Relaxed structures from a DFT study of a Si dangling bond (backed by three Si) near the interface of SiO2 on Si(001)

They can include metastable forms and reference structures, such as a clean host or a free molecule. Learned potentials proposed many of the starting structures, and made any amorphous part.

A reaction's end (H7O86Si166, charge +1), relaxed in r2SCAN:
259
Lattice="12.1738 0 0 0 12.1738 0 -0.3008 0.1299 29.8115" pbc="T T T"
O 5.966 6.074 0.095
Si 9.376 11.239 0.092
O 3.825 1.368 0.188
Si 2.478 8.95 0.381
Si 2.286 0.877 0.505
O 10.435 10.079 0.477
Si 4.479 5.547 0.627
Si 7.453 6.632 0.647
Si 11.73 7.714 0.563
Si 7.127 10.564 0.612
Si 5.299 1.913 0.68
Si 11.882 3.73 0.676
Si 9.483 3.276 0.935
O 9.897 0.304 0.987
H 0.572 4.723 1.628
Si 2.338 10.963 1.672
Si 3.525 7.346 1.811
Si 6.122 0.073 1.909
Si 7.204 8.593 1.922
Si 10.912 9.432 1.932
Si 1.144 2.337 1.961
Si 8.388 4.997 2.043
Si 4.823 3.729 2.051
Si 12.06 6.081 2.121
Si 9.66 1.361 2.217
Si 4.183 11.562 3.14
Si 5.328 8.016 3.238
Si 0.524 10.425 3.16
Si 2.926 3.145 3.308
Si 1.812 6.716 3.324
Si 9.038 9.088 3.329
Si 7.8 0.675 3.433
Si 6.627 4.281 3.416
Si 10.204 5.528 3.43
Si 11.573 1.767 3.454
Si 3.547 1.22 4.56
Si 5.988 6.184 4.642
Si 1.131 8.601 4.589
Si 4.757 9.81 4.63
Si 10.886 3.66 4.711
Si 2.359 4.918 4.724
Si 8.445 10.955 4.676
Si -0.046 12.102 4.733
Si 7.208 2.477 4.784
Si 9.65 7.355 4.778
Si 1.784 0.614 6.022
Si 5.333 1.837 6.021
Si 4.2 5.533 6.043
Si 11.522 7.978 6.038
Si 2.948 9.178 5.999
Si 6.596 10.37 6.018
Si 9.059 3.068 6.086
Si 0.524 4.311 6.06
Si 7.793 6.736 6.068
Si 10.26 11.555 6.055
Si 9.67 1.228 7.406
Si 1.145 2.456 7.377
Si 4.776 3.678 7.384
Si 8.428 4.904 7.419
Si -0.074 6.139 7.404
Si 3.566 7.357 7.387
Si 7.203 8.563 7.418
Si 10.875 9.761 7.435
Si 2.361 10.981 7.4
Si 5.986 12.198 7.383
Si 7.821 0.641 8.741
Si 2.958 3.082 8.747
Si 11.494 1.86 8.751
Si 6.598 4.274 8.764
Si 10.267 5.524 8.757
Si 1.754 6.73 8.758
Si 5.388 7.94 8.777
Si 9.038 9.147 8.784
Si 0.531 10.399 8.769
Si 4.177 11.582 8.762
Si -0.077 0.057 10.127
Si 3.563 1.253 10.104
Si 7.231 2.462 10.121
Si 10.896 3.695 10.114
Si 2.372 4.902 10.12
Si 5.986 6.095 10.141
Si 9.634 7.307 10.145
Si 1.122 8.552 10.103
Si 4.783 9.769 10.126
Si 8.431 11.001 10.11
Si 1.745 0.664 11.491
Si 5.392 1.85 11.457
Si 9.06 3.106 11.474
Si 0.566 4.28 11.48
Si 4.169 5.498 11.529
Si 7.813 6.68 11.518
Si 11.477 7.928 11.467
Si 2.947 9.14 11.453
Si 6.607 10.398 11.473
Si 10.255 11.629 11.465
Si 9.677 1.3 12.83
Si -0.035 6.104 12.82
Si 7.185 8.551 12.799
Si 10.828 9.769 12.777
Si 2.33 10.964 12.778
Si 5.993 12.226 12.838
Si 1.185 2.487 12.901
Si 4.807 3.642 12.86
Si 8.444 4.867 12.928
Si 3.53 7.35 12.865
Si 8.988 9.199 14.131
Si 0.497 10.327 14.099
Si 4.138 11.555 14.143
Si 7.827 0.75 14.17
Si 11.494 1.905 14.22
Si 10.354 5.514 14.196
Si 5.371 7.981 14.178
Si 3.049 3.014 14.296
Si 6.578 4.228 14.291
Si 1.735 6.699 14.262
Si 9.719 7.404 15.448
Si 8.367 11.069 15.446
Si -0.102 12.156 15.427
Si 5.975 6.166 15.504
Si 3.59 1.104 15.638
Si 10.924 3.714 15.646
Si 2.505 4.892 15.612
Si 1.048 8.549 15.57
Si 4.772 9.785 15.563
Si 7.151 2.394 15.759
Si 7.943 6.592 16.666
Si 10.277 11.444 16.733
Si 1.772 0.109 16.817
Si 2.827 9.358 16.832
Si 6.44 10.93 16.791
Si 8.892 3.554 16.899
Si 0.683 4.327 16.937
Si 11.248 8.467 16.901
Si 5.539 1.052 17.008
Si 4.304 5.574 17.03
O 8.293 5.064 17.143
O 10.73 9.963 17.266
O 2.32 10.827 17.334
O 0.402 5.792 17.595
H 4.795 4.348 17.73
H 10.032 0.16 17.899
O 7.845 7.626 17.923
O 1.257 0.775 18.21
O 1.037 3.363 18.207
O 3.062 8.427 18.174
O 6.888 10.163 18.185
O 9.242 3.101 18.435
O 11.347 7.849 18.41
Si 4.138 7.304 18.665
Si 11.717 6.348 18.846
Si 7.026 8.678 18.827
O 10.381 5.467 18.991
O 5.532 8.08 18.972
Si 1.583 2.102 19.057
Si 4.608 1.355 19.208
O 3.196 2.196 19.241
Si 9.677 4.151 19.603
O 4.333 12.027 19.803
O 3.708 6.72 20.142
O 5.62 2.148 20.197
O 0.436 6.327 20.172
O 7.829 8.814 20.218
O 8.401 4.644 20.434
O 0.793 1.985 20.465
O 10.765 3.422 20.512
H 2.136 11.008 20.577
O 6.063 5.719 20.792
Si 3.466 11.389 21.044
O 10.594 0.875 21.14
O 8.004 1.482 21.066
H 2.409 7.977 21.109
O 8.713 11.152 21.122
Si 11.54 2.199 21.194
Si 4.701 6.356 21.393
Si 6.556 2.038 21.51
Si 7.267 4.93 21.522
Si 8.123 9.705 21.537
Si 9.108 0.448 21.64
Si 0.547 6.932 21.663
O 4.213 10.095 21.666
O 1.726 8.027 21.786
O 11.322 7.635 22.049
O 6.732 3.524 22.128
O 3.352 0.345 22.203
O 5.069 7.699 22.203
O 4 5.244 22.33
O 6.727 9.826 22.332
O 9.206 9.043 22.517
O 5.87 1.076 22.632
O 0.781 5.659 22.637
Si 5.237 9.261 22.583
O 11.779 2.646 22.732
O 7.776 5.852 22.756
Si 4.343 1.133 23.199
O 3.898 2.68 23.164
O 9.97 4.575 23.195
Si 10.398 8.234 23.213
O 9.016 0.542 23.259
Si 3.874 4.226 23.58
Si 8.956 5.657 23.845
Si 10.997 3.514 23.852
O 9.741 7.041 24.104
Si 1.076 5.297 24.173
O 11.3 9.144 24.216
O 4.972 9.428 24.184
O 2.456 4.491 24.299
O 11.288 0.236 24.452
Si 9.84 0.941 24.578
O 4.253 0.453 24.677
O -0.097 4.326 24.743
O 5.041 4.5 24.68
O 10.091 2.526 24.753
O 1.145 6.663 25.022
O 1.696 12.001 24.95
O 4.804 7.045 25.13
O 8.383 5.112 25.25
Si 5.432 8.503 25.433
O 7.061 8.487 25.583
Si 0.217 12.158 25.589
Si 3.088 12.278 25.744
Si 11.184 9.379 25.82
O 9.056 0.45 25.885
Si 4.943 5.611 25.851
O 9.59 9.429 26.084
O -0.241 10.752 26.291
Si 1.117 7.375 26.465
O 2.262 8.519 26.5
O 0.308 1.319 26.554
O 11.864 8.137 26.634
Si 8.072 9.26 26.591
O 2.91 1.397 26.722
Si 7.746 5.06 26.72
O 3.306 11.009 26.72
O 3.675 5.249 26.77
O 6.276 5.725 26.752
O 7.453 10.745 26.806
O 4.824 8.976 26.865
O 7.471 3.532 27.161
Si 3.33 9.481 27.235
Si 8.284 12.083 27.169
Si 1.555 1.928 27.434
O 1.733 3.549 27.618
O 1.374 6.207 27.587
O 8.729 5.852 27.75
O 7.286 1.017 27.78
Si 2.468 5.006 27.799
O 8.168 8.462 27.998
O 9.339 11.707 28.341
Si 7.284 2.51 28.386
Si 8.729 7.141 28.757
O 3.036 9.386 28.832
O 1.263 1.216 28.872
O 5.894 2.615 29.229
H -0.139 4.389 29.18
H 6.042 10.474 29.18
O 3.138 5.153 29.275
O 10.268 7.41 29.291
O 8.551 2.821 29.351
O 0.674 8.465 29.773

A reaction's end (H7O86Si166, charge +1), relaxed in r2SCAN:
259
Lattice="12.1738 0 0 0 12.1738 0 -0.3008 0.1299 29.8115" pbc="T T T"
O 0.974 8.283 0.008
O 5.969 6.069 0.094
Si 9.382 11.234 0.1
O 3.832 1.359 0.183
Si 2.471 8.924 0.395
Si 2.297 0.861 0.504
O 10.438 10.064 0.463
Si 4.482 5.547 0.631
Si 11.723 7.655 0.611
Si 7.133 10.561 0.614
Si 5.303 1.908 0.677
Si 7.453 6.627 0.651
Si 9.466 3.258 0.9
O 9.918 0.278 1.021
Si 11.846 3.814 1.059
Si 2.344 10.952 1.674
Si 3.535 7.336 1.824
Si 6.128 0.073 1.907
Si 7.207 8.591 1.923
Si 10.918 9.42 1.918
Si 1.237 2.383 1.966
Si 8.397 4.986 2.032
Si 12.123 5.871 2.041
Si 4.841 3.726 2.052
Si 9.655 1.371 2.21
Si 0.528 10.416 3.149
Si 4.191 11.556 3.14
Si 5.336 8.014 3.241
Si 2.974 3.153 3.348
Si 1.796 6.662 3.282
Si 9.042 9.1 3.32
Si 7.796 0.687 3.435
Si 11.573 1.842 3.433
Si 6.642 4.284 3.412
Si 10.227 5.553 3.402
Si 3.571 1.209 4.572
Si 5.998 6.185 4.642
Si 1.136 8.567 4.556
Si 4.765 9.808 4.631
Si 10.875 3.703 4.723
Si 2.376 4.927 4.738
Si 8.451 10.966 4.665
Si -0.023 12.127 4.694
Si 7.217 2.487 4.789
Si 9.654 7.367 4.763
Si 1.79 0.623 6.014
Si 5.35 1.839 6.03
Si 11.531 7.98 6.022
Si 2.944 9.167 5.98
Si 6.606 10.376 6.013
Si 10.274 11.583 6.029
Si 9.065 3.077 6.095
Si 0.533 4.318 6.061
Si 4.215 5.539 6.051
Si 7.805 6.739 6.062
Si 9.678 1.234 7.406
Si 1.15 2.462 7.375
Si 4.785 3.682 7.389
Si 8.434 4.913 7.422
Si -0.067 6.148 7.401
Si 3.574 7.364 7.387
Si 7.214 8.567 7.411
Si 10.892 9.776 7.409
Si 2.361 10.974 7.383
Si 5.997 12.198 7.386
Si 7.83 0.644 8.742
Si 2.964 3.086 8.746
Si 11.501 1.865 8.75
Si 6.605 4.282 8.766
Si 10.276 5.531 8.756
Si 1.76 6.737 8.756
Si 5.396 7.948 8.773
Si 9.052 9.16 8.768
Si 0.536 10.404 8.761
Si 4.177 11.585 8.75
Si -0.07 0.061 10.124
Si 3.567 1.254 10.099
Si 7.239 2.466 10.12
Si 10.902 3.702 10.113
Si 2.377 4.907 10.118
Si 5.991 6.103 10.14
Si 9.644 7.319 10.136
Si 1.127 8.558 10.1
Si 4.788 9.775 10.121
Si 8.44 11.003 10.108
Si 2.951 9.146 11.449
Si 1.751 0.668 11.489
Si 5.396 1.854 11.453
Si 9.067 3.112 11.473
Si 0.572 4.285 11.479
Si 4.173 5.504 11.527
Si 7.821 6.691 11.512
Si 11.482 7.935 11.465
Si 6.612 10.404 11.468
Si 10.262 11.634 11.463
Si 5.998 0.057 12.836
Si 9.682 1.305 12.829
Si -0.03 6.11 12.818
Si 7.189 8.557 12.796
Si 10.834 9.774 12.776
Si 2.336 10.968 12.777
Si 1.19 2.491 12.899
Si 4.811 3.646 12.857
Si 8.449 4.875 12.924
Si 3.534 7.355 12.862
Si 8.992 9.206 14.129
Si 0.502 10.331 14.098
Si 4.143 11.56 14.142
Si 7.831 0.755 14.169
Si 11.499 1.909 14.217
Si 10.359 5.519 14.195
Si 5.375 7.986 14.176
Si 3.054 3.018 14.295
Si 6.582 4.233 14.288
Si 1.739 6.704 14.26
Si 9.722 7.409 15.445
Si 8.37 11.073 15.447
Si -0.099 12.16 15.424
Si 5.977 6.17 15.501
Si 3.594 1.109 15.639
Si 10.927 3.718 15.643
Si 2.507 4.896 15.611
Si 1.051 8.553 15.569
Si 4.777 9.79 15.562
Si 7.152 2.398 15.759
Si 7.945 6.596 16.663
Si 10.282 11.449 16.732
Si 1.774 0.113 16.816
Si 2.831 9.362 16.831
Si 6.444 10.934 16.793
Si 8.895 3.558 16.896
Si 0.684 4.329 16.937
Si 11.251 8.471 16.901
Si 5.541 1.055 17.014
Si 4.306 5.578 17.029
O 8.297 5.069 17.139
O 10.735 9.968 17.265
O 2.325 10.832 17.332
O 0.399 5.792 17.596
H 4.797 4.351 17.727
H 10.038 0.165 17.898
O 7.847 7.629 17.922
O 1.255 0.777 18.208
O 1.04 3.364 18.207
O 3.064 8.431 18.173
O 6.89 10.164 18.186
O 9.244 3.105 18.432
O 11.347 7.852 18.408
Si 4.139 7.307 18.666
Si 11.716 6.35 18.847
Si 7.027 8.68 18.827
O 10.378 5.473 18.997
O 5.533 8.081 18.972
Si 1.581 2.102 19.058
Si 4.605 1.352 19.216
O 3.193 2.193 19.246
Si 9.673 4.153 19.604
O 4.331 12.024 19.811
O 3.706 6.723 20.141
O 5.613 2.146 20.208
O 0.437 6.332 20.172
O 7.829 8.812 20.22
O 8.393 4.641 20.432
O 0.786 1.984 20.464
O 10.761 3.424 20.512
H 2.135 11.005 20.585
O 6.055 5.714 20.791
O 10.586 0.875 21.14
O 7.997 1.481 21.073
H 2.405 7.983 21.112
O 8.706 11.151 21.12
Si 3.465 11.384 21.053
Si 11.534 2.199 21.194
Si 4.695 6.353 21.394
Si 6.551 2.037 21.522
Si 7.261 4.929 21.522
Si 8.12 9.703 21.539
Si 9.103 0.445 21.642
Si 0.543 6.935 21.663
O 4.21 10.087 21.672
O 1.724 8.027 21.791
O 11.317 7.64 22.043
O 6.729 3.524 22.134
O 3.353 0.336 22.216
O 5.067 7.691 22.21
O 3.989 5.24 22.326
O 6.723 9.821 22.335
O 9.203 9.046 22.521
O 5.867 1.077 22.646
O 0.768 5.664 22.64
Si 5.236 9.253 22.589
O 11.77 2.645 22.733
O 7.771 5.857 22.751
Si 4.338 1.132 23.211
O 3.891 2.678 23.164
O 9.956 4.57 23.198
Si 10.396 8.234 23.213
O 9.012 0.532 23.26
Si 3.862 4.224 23.578
Si 8.946 5.658 23.845
Si 10.986 3.51 23.853
O 9.739 7.039 24.101
Si 1.065 5.296 24.175
O 11.301 9.138 24.217
O 4.972 9.419 24.191
O 2.442 4.485 24.293
O 11.284 0.232 24.456
Si 9.834 0.933 24.58
O 4.242 0.46 24.693
O -0.109 4.324 24.743
O 5.027 4.503 24.679
O 10.081 2.52 24.752
O 1.139 6.656 25.031
O 1.687 12.004 24.962
O 8.365 5.123 25.249
O 4.777 7.043 25.154
Si 5.419 8.497 25.448
O 7.048 8.471 25.605
Si 0.207 12.154 25.599
Si 3.075 0.113 25.76
Si 11.177 9.371 25.822
O 9.054 0.441 25.888
Si 4.919 5.602 25.861
O 9.581 9.42 26.076
O -0.251 10.745 26.296
Si 1.107 7.37 26.474
O 2.25 8.517 26.504
O 0.29 1.31 26.57
O 11.853 8.13 26.638
Si 8.069 9.25 26.599
O 2.889 1.41 26.731
Si 7.729 5.062 26.72
O 3.287 11.016 26.738
O 3.65 5.219 26.773
O 6.253 5.715 26.76
O 7.452 10.734 26.813
O 4.81 8.986 26.874
O 7.461 3.53 27.151
Si 3.313 9.483 27.244
Si 8.274 12.079 27.17
Si 1.53 1.923 27.456
H 10.698 3.387 27.589
H 11.003 4.065 27.561
O 1.36 6.202 27.597
O 1.698 3.544 27.671
O 7.259 1.01 27.755
Si 2.45 4.998 27.817
O 8.709 5.855 27.751
O 8.184 8.465 28.012
Si 7.271 2.5 28.366
O 9.328 11.728 28.352
Si 8.729 7.135 28.769
O 3.014 9.374 28.839
O 1.259 1.181 28.882
O 5.891 2.614 29.223
H 6.048 10.48 29.181
O 8.552 2.786 29.323
O 3.137 5.158 29.284
O 10.265 7.379 29.317

A reaction's end (H7O86Si166, charge +1), relaxed in r2SCAN:
259
Lattice="12.1738 0 0 0 12.1738 0 -0.3008 0.1299 29.8115" pbc="T T T"
O 0.972 8.296 0.002
O 5.972 6.073 0.085
Si 9.373 11.252 0.087
O 3.833 1.342 0.199
Si 2.473 8.914 0.388
Si 2.31 0.839 0.532
Si 11.676 4.14 0.536
O 10.428 10.084 0.452
Si 4.489 5.551 0.625
Si 11.727 7.67 0.631
Si 7.13 10.566 0.611
Si 5.304 1.905 0.671
Si 7.455 6.628 0.653
H 0.567 2.964 0.78
Si 9.462 3.286 0.861
O 9.915 0.3 0.996
Si 2.349 10.929 1.686
Si 3.538 7.331 1.821
Si 6.14 0.08 1.908
Si 7.209 8.595 1.92
Si 10.908 9.435 1.904
Si 4.859 3.731 2.042
Si 8.391 4.988 2.039
Si 12.11 5.875 2.019
Si 1.261 2.26 2.121
Si 9.675 1.397 2.183
Si 4.2 11.556 3.138
Si 5.337 8.016 3.238
Si 0.516 10.413 3.151
Si 1.798 6.642 3.266
Si 9.045 9.1 3.319
Si 7.822 0.7 3.423
Si 3.006 3.183 3.361
Si 6.644 4.29 3.421
Si 10.236 5.555 3.392
Si 11.553 1.817 3.462
Si 1.125 8.552 4.543
Si 3.56 1.199 4.571
Si 5.996 6.19 4.646
Si 4.763 9.806 4.631
Si 10.873 3.705 4.719
Si 8.453 10.969 4.661
Si -0.04 12.115 4.71
Si 7.217 2.485 4.787
Si 2.374 4.939 4.755
Si 9.653 7.356 4.757
Si 1.78 0.616 6.019
Si 5.347 1.841 6.027
Si 11.525 7.974 6.021
Si 2.936 9.161 5.971
Si 6.606 10.378 6.01
Si 10.266 11.567 6.043
Si 9.064 3.076 6.094
Si 0.526 4.313 6.065
Si 4.217 5.545 6.059
Si 7.806 6.743 6.061
Si 9.675 1.232 7.406
Si 1.147 2.458 7.378
Si 4.783 3.683 7.39
Si 8.432 4.913 7.421
Si -0.069 6.147 7.403
Si 3.571 7.369 7.391
Si 7.212 8.569 7.411
Si 10.886 9.764 7.417
Si 2.358 10.969 7.382
Si 5.991 12.196 7.384
Si 7.826 0.644 8.741
Si 2.962 3.084 8.747
Si 11.497 1.861 8.753
Si 6.605 4.279 8.767
Si 10.274 5.529 8.758
Si 1.758 6.735 8.758
Si 5.396 7.951 8.774
Si 9.048 9.154 8.774
Si 0.533 10.4 8.762
Si 4.174 11.579 8.75
Si -0.072 0.057 10.126
Si 3.565 1.25 10.098
Si 7.236 2.465 10.122
Si 10.9 3.699 10.115
Si 2.375 4.906 10.119
Si 5.989 6.102 10.139
Si 9.64 7.314 10.141
Si 1.125 8.557 10.102
Si 4.787 9.774 10.125
Si 8.437 11.002 10.108
Si 1.749 0.666 11.49
Si 5.394 1.851 11.454
Si 9.065 3.109 11.475
Si 0.57 4.283 11.48
Si 4.172 5.502 11.528
Si 7.817 6.687 11.515
Si 11.48 7.933 11.467
Si 2.951 9.145 11.453
Si 6.612 10.403 11.471
Si 10.259 11.632 11.464
Si 5.997 0.056 12.838
Si 9.681 1.303 12.831
Si -0.032 6.108 12.819
Si 7.188 8.555 12.798
Si 10.832 9.773 12.778
Si 2.335 10.967 12.78
Si 1.189 2.489 12.9
Si 4.809 3.644 12.858
Si 8.447 4.872 12.927
Si 3.533 7.354 12.864
Si 8.99 9.203 14.131
Si 0.5 10.33 14.1
Si 4.143 11.559 14.145
Si 7.829 0.754 14.172
Si 11.498 1.908 14.219
Si 10.357 5.517 14.196
Si 5.374 7.984 14.178
Si 3.053 3.016 14.296
Si 6.58 4.23 14.29
Si 1.737 6.702 14.262
Si 9.722 7.407 15.447
Si 8.369 11.072 15.448
Si -0.099 12.16 15.428
Si 5.977 6.168 15.502
Si 3.594 1.108 15.642
Si 10.926 3.717 15.645
Si 2.507 4.895 15.613
Si 1.051 8.552 15.571
Si 4.776 9.788 15.565
Si 7.152 2.397 15.762
Si 7.945 6.595 16.664
Si 10.28 11.448 16.733
Si 1.775 0.112 16.82
Si 2.83 9.36 16.833
Si 6.443 10.933 16.795
Si 8.894 3.558 16.9
Si 0.683 4.329 16.938
Si 11.251 8.47 16.902
Si 5.54 1.055 17.018
Si 4.306 5.577 17.03
O 8.296 5.068 17.142
O 10.733 9.967 17.267
O 2.324 10.83 17.335
O 0.399 5.792 17.597
H 4.797 4.35 17.729
H 10.035 0.164 17.899
O 7.848 7.629 17.922
O 1.259 0.776 18.213
O 1.038 3.363 18.208
O 3.065 8.429 18.175
O 6.891 10.164 18.189
O 9.245 3.107 18.437
O 11.35 7.853 18.41
Si 4.141 7.306 18.667
Si 11.717 6.351 18.848
Si 7.029 8.679 18.828
O 10.377 5.476 18.997
O 5.535 8.081 18.973
Si 1.583 2.104 19.06
Si 4.606 1.356 19.221
O 3.195 2.2 19.247
Si 9.676 4.156 19.606
O 4.328 12.031 19.82
O 3.711 6.721 20.144
O 5.612 2.149 20.216
O 0.438 6.329 20.174
O 7.83 8.811 20.221
O 8.399 4.642 20.44
O 0.791 1.987 20.467
O 10.768 3.43 20.513
H 2.136 11.007 20.599
O 6.062 5.715 20.796
O 10.588 0.878 21.126
O 7.996 1.48 21.076
H 2.413 7.971 21.113
O 8.71 11.152 21.115
Si 3.467 11.387 21.063
Si 11.536 2.201 21.192
Si 4.702 6.355 21.396
Si 6.552 2.038 21.528
Si 7.267 4.93 21.529
Si 8.126 9.704 21.538
Si 9.107 0.447 21.636
Si 0.549 6.928 21.666
O 4.219 10.089 21.673
O 1.734 8.016 21.794
O 6.733 3.525 22.141
O 11.328 7.639 22.051
O 3.356 0.332 22.233
O 5.074 7.694 22.209
O 3.996 5.244 22.331
O 6.732 9.822 22.338
O 9.215 9.05 22.516
O 0.773 5.653 22.639
Si 5.243 9.256 22.59
O 5.868 1.081 22.657
O 11.766 2.639 22.734
O 7.776 5.856 22.76
Si 4.339 1.137 23.223
O 3.891 2.683 23.165
O 9.967 4.577 23.2
Si 10.405 8.239 23.215
O 9.029 0.534 23.254
Si 3.87 4.227 23.582
Si 8.956 5.663 23.85
Si 10.989 3.51 23.855
O 9.744 7.046 24.104
Si 1.07 5.293 24.175
O 11.307 9.146 24.22
O 4.978 9.422 24.191
O 2.453 4.493 24.303
O 11.287 0.243 24.481
Si 9.833 0.939 24.583
O 4.241 0.479 24.712
O -0.099 4.316 24.746
O 5.039 4.499 24.681
O 10.078 2.526 24.757
O 1.134 6.659 25.024
O 1.689 12.017 24.985
O 4.787 7.04 25.142
O 8.385 5.126 25.258
Si 5.428 8.494 25.442
O 7.057 8.465 25.594
Si 0.209 12.16 25.623
Si 3.08 0.115 25.78
Si 11.182 9.375 25.826
O 9.029 0.443 25.874
Si 4.937 5.604 25.859
O 9.586 9.424 26.077
O -0.247 10.746 26.309
Si 1.114 7.375 26.466
O 2.257 8.522 26.491
O 0.294 1.307 26.608
O 11.859 8.132 26.639
Si 8.074 9.242 26.595
Si 7.739 5.058 26.724
O 3.305 11.008 26.74
O 2.894 1.389 26.781
O 3.674 5.224 26.778
O 6.271 5.728 26.756
O 7.446 10.722 26.811
O 4.819 8.972 26.873
O 7.45 3.524 27.139
Si 3.323 9.475 27.24
Si 8.252 12.079 27.156
Si 1.535 1.929 27.484
O 1.381 6.211 27.588
O 7.22 1.002 27.73
O 1.714 3.551 27.652
Si 2.465 5.004 27.81
O 8.723 5.828 27.771
O 8.19 8.445 28
Si 7.231 2.49 28.347
O 9.309 11.745 28.339
Si 8.736 7.127 28.773
O 3.02 9.364 28.835
O 1.24 1.245 28.94
H 11.795 4.536 28.949
O 5.841 2.61 29.185
H 6.039 10.488 29.182
O 8.482 2.757 29.336
O 3.138 5.153 29.285
O 10.269 7.372 29.33
